Relaxed point defects in BeSiN2 (Pna21)

Each is one defect in a periodic cell, named by the atoms that it adds and removes. Nearby atoms may have rearranged, and its site needn't be the most stable one. Unless it was free, the lattice is the bulk crystal's, which may come from another functional.

B in place of one Si atom (BBe32N64Si31, charge -1), loosely relaxed in r2SCAN:
128
Lattice="0 5.7414 -9.3459 0 -5.7414 -9.3459 -9.9414 5.7414 0" pbc="T T T"
N -9.544 6.45 -17.048
N -2.092 2.164 -16.945
N -4.545 3.604 -16.919
N -7.034 5.001 -16.918
Si -0.402 -0.683 -16.417
Be -2.892 0.717 -16.363
Be -5.385 2.15 -16.357
Si -7.882 3.591 -16.361
N -0.388 -0.69 -14.64
N -2.908 0.737 -14.585
N -5.395 2.134 -14.58
N -0.419 2.135 -14.591
N -7.848 3.568 -14.61
N -2.876 3.571 -14.61
N -5.363 5.04 -14.611
N -7.882 6.479 -14.594
Be -2.062 -0.718 -14.034
Si -4.547 0.718 -14.02
Si -7.037 2.149 -14.015
Si -2.057 2.152 -14.028
Be -9.532 3.596 -14.032
Be -4.555 3.589 -14.019
Be -7.047 5.023 -14.027
Si -9.519 6.46 -14.033
N -2.06 -0.738 -12.251
N -4.578 0.699 -12.272
N -7.067 2.17 -12.267
N -2.09 2.172 -12.277
N -9.549 6.442 -12.279
N -4.578 6.44 -12.275
N -7.064 7.912 -12.277
N -9.519 3.607 -12.248
N -4.544 3.607 -12.243
N -7.032 5.005 -12.249
N -2.049 5.009 -12.232
N -9.523 9.365 -12.232
Si -2.898 -2.16 -11.679
Si -5.397 -0.718 -11.679
Si -0.42 -0.72 -11.685
Be -2.898 0.719 -11.686
Be -5.393 2.148 -11.676
Be -0.411 2.162 -11.684
Si -7.882 3.589 -11.679
Si -2.898 3.594 -11.681
Si -5.393 5.022 -11.683
Be -7.87 6.461 -11.687
Be -0.384 -3.617 -11.63
Be -7.909 0.722 -11.63
N -0.365 -3.699 -9.877
N -2.852 -2.189 -9.933
N -5.372 -0.703 -9.934
N -0.393 -0.707 -9.938
N -7.996 0.728 -9.874
N -2.916 0.736 -9.911
N -5.43 2.12 -9.907
N -0.423 2.141 -9.912
N -7.853 3.575 -9.937
N -2.874 3.571 -9.935
N -5.366 5.04 -9.936
N -0.345 5.134 -9.889
N -7.879 6.478 -9.913
N -2.907 6.473 -9.911
N -5.392 7.872 -9.91
N -7.848 9.308 -9.938
Si -2.005 -3.624 -9.351
Si -4.562 0.718 -9.351
Si -2.061 2.152 -9.351
Be -9.531 3.531 -9.351
Si -9.521 6.46 -9.352
Be -4.549 -2.159 -9.347
Be -7.11 -0.689 -9.347
Be -2.069 -0.728 -9.349
B -9.524 0.72 -9.337
Si -7.1 2.115 -9.349
Be -4.571 3.582 -9.349
Be -7.049 5.014 -9.348
Be -2.025 5.048 -9.348
Si -4.54 6.457 -9.35
Si -7.035 7.896 -9.349
Be -9.526 9.392 -9.346
N -2.062 -0.737 -7.575
N -4.578 0.699 -7.601
N -7.064 2.172 -7.596
N -2.094 2.169 -7.602
N -9.516 3.61 -7.574
N -4.548 3.606 -7.573
N -7.033 5.005 -7.573
N -2.065 5.006 -7.577
N -9.548 6.442 -7.603
N -4.579 6.44 -7.6
N -7.062 7.911 -7.6
N -9.517 9.345 -7.576
Be -0.392 -3.619 -7.062
Be -7.911 0.722 -7.062
Si -2.901 -2.159 -7.017
Si -5.397 -0.72 -7.016
Si -0.42 -0.721 -7.015
Be -2.898 0.718 -7.012
Be -5.393 2.151 -7.017
Be -0.411 2.159 -7.015
Si -7.88 3.586 -7.014
Si -2.902 3.593 -7.016
Si -5.394 5.021 -7.012
Be -7.869 6.461 -7.011
N -0.393 -0.699 -5.267
N -7.85 3.575 -5.262
N -2.876 3.57 -5.265
N -5.362 5.041 -5.261
N -2.906 0.735 -5.235
N -5.394 2.134 -5.237
N -0.423 2.136 -5.242
N -7.879 6.477 -5.239
Be -2.061 -0.72 -4.663
Si -4.547 0.718 -4.677
Si -7.038 2.151 -4.682
Si -2.058 2.152 -4.671
Be -9.534 3.596 -4.665
Be -4.554 3.589 -4.672
Be -7.046 5.025 -4.668
Si -9.52 6.46 -4.673
N -2.088 2.165 -2.925
N -4.544 3.608 -2.895
N -7.036 5.008 -2.895
N -9.545 6.449 -2.937
Si -0.405 -0.682 -2.277
Be -2.891 0.717 -2.331
Be -5.383 2.152 -2.338
Si -7.882 3.591 -2.335

B in place of one Si atom (BBe32N64Si31, charge +1), loosely relaxed in r2SCAN:
128
Lattice="0 5.7414 -9.3459 0 -5.7414 -9.3459 -9.9414 5.7414 0" pbc="T T T"
N -2.072 2.149 -16.958
N -9.494 6.446 -17.027
N -4.535 3.597 -16.922
N -7.02 5.001 -16.907
Si -0.399 -0.682 -16.409
Be -2.899 0.71 -16.347
Be -5.377 2.15 -16.343
Si -7.859 3.596 -16.339
N -0.378 -0.689 -14.644
N -2.902 0.736 -14.583
N -5.386 2.136 -14.573
N -0.408 2.141 -14.594
N -7.851 3.566 -14.597
N -2.868 3.568 -14.618
N -5.36 5.034 -14.607
N -7.872 6.48 -14.579
Be -2.061 -0.718 -14.033
Si -4.542 0.718 -14.012
Si -7.024 2.149 -14.01
Si -2.052 2.152 -14.027
Be -9.534 3.589 -14.035
Be -4.551 3.588 -14.016
Be -7.042 5.024 -14.018
Si -9.511 6.463 -14.028
N -4.569 0.699 -12.265
N -7.06 2.165 -12.258
N -2.081 2.176 -12.274
N -2.07 5.027 -12.259
N -9.552 6.444 -12.272
N -4.6 6.44 -12.278
N -7.081 7.925 -12.262
N -2.055 -0.741 -12.245
N -9.535 3.58 -12.219
N -4.541 3.607 -12.237
N -7.048 4.998 -12.242
N -9.547 9.404 -12.173
Be -0.406 -3.67 -11.744
Si -2.888 -2.17 -11.693
Si -5.384 -0.72 -11.675
Si -0.419 -0.725 -11.694
Be -2.894 0.719 -11.686
Be -5.381 2.147 -11.674
Be -0.42 2.169 -11.685
Si -7.884 3.576 -11.685
Si -2.895 3.6 -11.692
Si -5.404 5.016 -11.687
Be -7.872 6.462 -11.686
Be -7.885 0.723 -11.643
N -0.527 -4.239 -10.014
N -2.799 -2.224 -9.942
N -5.357 -0.711 -9.926
N -0.37 -0.706 -9.931
N -2.897 0.734 -9.908
N -5.411 2.121 -9.902
N -0.413 2.148 -9.898
N -7.862 3.559 -9.927
N -2.845 3.592 -9.941
N -5.399 5.023 -9.934
N -3.017 6.446 -9.924
N -7.878 6.481 -9.902
N -5.407 7.882 -9.909
N -7.871 9.311 -9.914
N -7.954 0.724 -9.849
Si -2.11 -3.709 -9.34
Be -4.551 -2.164 -9.339
Be -7.065 -0.699 -9.322
Be -2.063 -0.739 -9.34
Si -4.546 0.714 -9.344
Si -7.059 2.12 -9.325
Si -2.069 2.16 -9.341
Be -4.574 3.586 -9.34
Be -7.028 5.021 -9.336
Be -2.143 5.093 -9.333
Si -4.613 6.447 -9.337
Si -9.512 6.465 -9.341
Si -7.024 7.895 -9.336
B -9.352 0.708 -9.222
Be -9.335 3.852 -9.245
Be -9.382 9.092 -9.232
N -2.058 -0.745 -7.582
N -4.569 0.697 -7.596
N -7.051 2.174 -7.58
N -2.088 2.174 -7.601
N -9.5 3.616 -7.6
N -4.54 3.61 -7.572
N -7.029 5.002 -7.567
N -2.054 5.014 -7.589
N -9.547 6.443 -7.6
N -4.589 6.44 -7.591
N -7.06 7.914 -7.594
N -9.506 9.35 -7.594
Be -0.38 -3.618 -7.057
Si -2.895 -2.166 -7.02
Si -5.38 -0.724 -7.008
Si -0.429 -0.716 -7.013
Be -7.865 0.719 -7.016
Be -2.902 0.717 -7.013
Be -5.377 2.151 -7.004
Be -0.426 2.157 -7.008
Si -7.858 3.584 -6.988
Si -2.9 3.596 -7.013
Si -5.389 5.018 -6.995
Be -7.85 6.46 -7.008
N -0.388 -0.699 -5.276
N -0.423 2.142 -5.262
N -2.872 3.576 -5.266
N -7.856 6.479 -5.257
N -2.912 0.734 -5.246
N -5.393 2.14 -5.23
N -7.857 3.578 -5.244
N -5.36 5.038 -5.249
Be -2.078 -0.715 -4.691
Si -4.554 0.717 -4.679
Si -2.064 2.149 -4.691
Si -7.033 2.155 -4.666
Be -9.536 3.603 -4.671
Be -4.551 3.589 -4.666
Be -7.037 5.029 -4.66
Si -9.497 6.471 -4.73
N -9.508 6.469 -3.01
N -2.09 2.149 -2.943
N -4.537 3.602 -2.886
N -7.032 5.013 -2.877
Si -0.43 -0.604 -2.389
Be -2.943 0.716 -2.354
Be -5.39 2.154 -2.339
Si -7.887 3.608 -2.325
N -0.528 -0.091 -0.652

B in place of one Si atom (BBe32N64Si31, atomic moments summing to 0.8 μB), loosely relaxed in r2SCAN:
128
Lattice="0 5.7414 -9.3459 0 -5.7414 -9.3459 -9.9414 5.7414 0" pbc="T T T"
N -9.554 6.457 -17.042
N -2.092 2.164 -16.938
N -4.55 3.605 -16.919
N -7.04 5.006 -16.92
Si -0.414 -0.692 -16.419
Be -2.897 0.717 -16.362
Be -5.384 2.15 -16.358
Si -7.882 3.588 -16.362
N -0.387 -0.689 -14.64
N -2.908 0.737 -14.583
N -5.393 2.134 -14.579
N -0.419 2.138 -14.588
N -7.849 3.57 -14.607
N -2.877 3.573 -14.608
N -5.366 5.041 -14.611
N -7.884 6.479 -14.596
Be -2.066 -0.717 -14.038
Si -4.547 0.717 -14.019
Si -7.033 2.15 -14.017
Si -2.059 2.153 -14.025
Be -9.53 3.595 -14.038
Be -4.555 3.589 -14.021
Be -7.045 5.023 -14.03
Si -9.52 6.461 -14.031
N -4.577 0.699 -12.27
N -7.067 2.167 -12.264
N -2.089 2.171 -12.274
N -9.548 6.444 -12.277
N -4.577 6.442 -12.274
N -7.065 7.91 -12.278
N -2.06 -0.737 -12.25
N -9.52 3.606 -12.243
N -4.544 3.607 -12.243
N -7.032 5.007 -12.25
N -2.048 5.01 -12.227
N -9.523 9.363 -12.228
Be -0.381 -3.612 -11.654
Si -2.899 -2.158 -11.679
Si -5.393 -0.72 -11.681
Si -0.422 -0.717 -11.686
Be -7.894 0.716 -11.652
Be -2.898 0.719 -11.688
Be -5.388 2.149 -11.679
Be -0.412 2.16 -11.685
Si -7.878 3.592 -11.683
Si -2.9 3.593 -11.681
Si -5.391 5.023 -11.683
Be -7.867 6.461 -11.688
N -0.364 -3.699 -9.858
N -2.851 -2.189 -9.932
N -5.375 -0.702 -9.933
N -0.394 -0.706 -9.937
N -8.001 0.729 -9.865
N -2.915 0.735 -9.91
N -5.428 2.119 -9.909
N -0.423 2.142 -9.909
N -7.856 3.577 -9.936
N -2.874 3.571 -9.933
N -5.367 5.039 -9.934
N -0.343 5.133 -9.881
N -7.88 6.477 -9.91
N -2.908 6.471 -9.91
N -5.391 7.873 -9.909
N -7.849 9.308 -9.936
Be -7.1 -0.704 -9.357
B -9.517 0.71 -9.365
Si -4.56 0.717 -9.35
Si -7.091 2.126 -9.354
Be -9.526 3.544 -9.357
Be -2.032 5.044 -9.351
Si -9.521 6.461 -9.351
Si -7.033 7.893 -9.35
Be -9.522 9.38 -9.35
Si -2.019 -3.625 -9.344
Be -4.551 -2.16 -9.348
Be -2.07 -0.726 -9.35
Si -2.063 2.152 -9.349
Be -4.57 3.584 -9.349
Be -7.046 5.017 -9.349
Si -4.543 6.457 -9.349
N -2.064 -0.735 -7.572
N -4.579 0.701 -7.599
N -7.07 2.169 -7.598
N -2.092 2.167 -7.598
N -9.521 3.608 -7.572
N -4.55 3.603 -7.572
N -7.035 5.006 -7.571
N -2.072 5.007 -7.576
N -9.548 6.444 -7.6
N -4.581 6.44 -7.598
N -7.062 7.91 -7.599
N -9.518 9.346 -7.576
Be -0.396 -3.609 -7.06
Be -7.894 0.724 -7.066
Si -2.907 -2.155 -7.016
Si -5.396 -0.717 -7.017
Si -0.423 -0.717 -7.016
Be -2.897 0.718 -7.013
Be -5.387 2.151 -7.02
Be -0.412 2.157 -7.018
Si -7.882 3.589 -7.016
Si -2.905 3.589 -7.015
Si -5.394 5.02 -7.011
Be -7.868 6.46 -7.014
N -0.392 -0.699 -5.262
N -7.853 3.576 -5.261
N -2.876 3.57 -5.261
N -5.364 5.039 -5.26
N -2.904 0.735 -5.23
N -5.394 2.135 -5.238
N -0.419 2.136 -5.237
N -7.878 6.477 -5.235
Be -2.062 -0.72 -4.667
Si -4.548 0.718 -4.678
Si -7.037 2.153 -4.684
Si -2.057 2.152 -4.671
Be -9.533 3.596 -4.67
Be -4.555 3.589 -4.674
Be -7.044 5.024 -4.673
Si -9.517 6.46 -4.674
N -2.082 2.164 -2.916
N -4.543 3.604 -2.895
N -7.036 5.009 -2.892
N -9.542 6.453 -2.925
Si -0.405 -0.687 -2.281
Be -2.892 0.715 -2.333
Be -5.38 2.15 -2.339
Si -7.879 3.588 -2.337
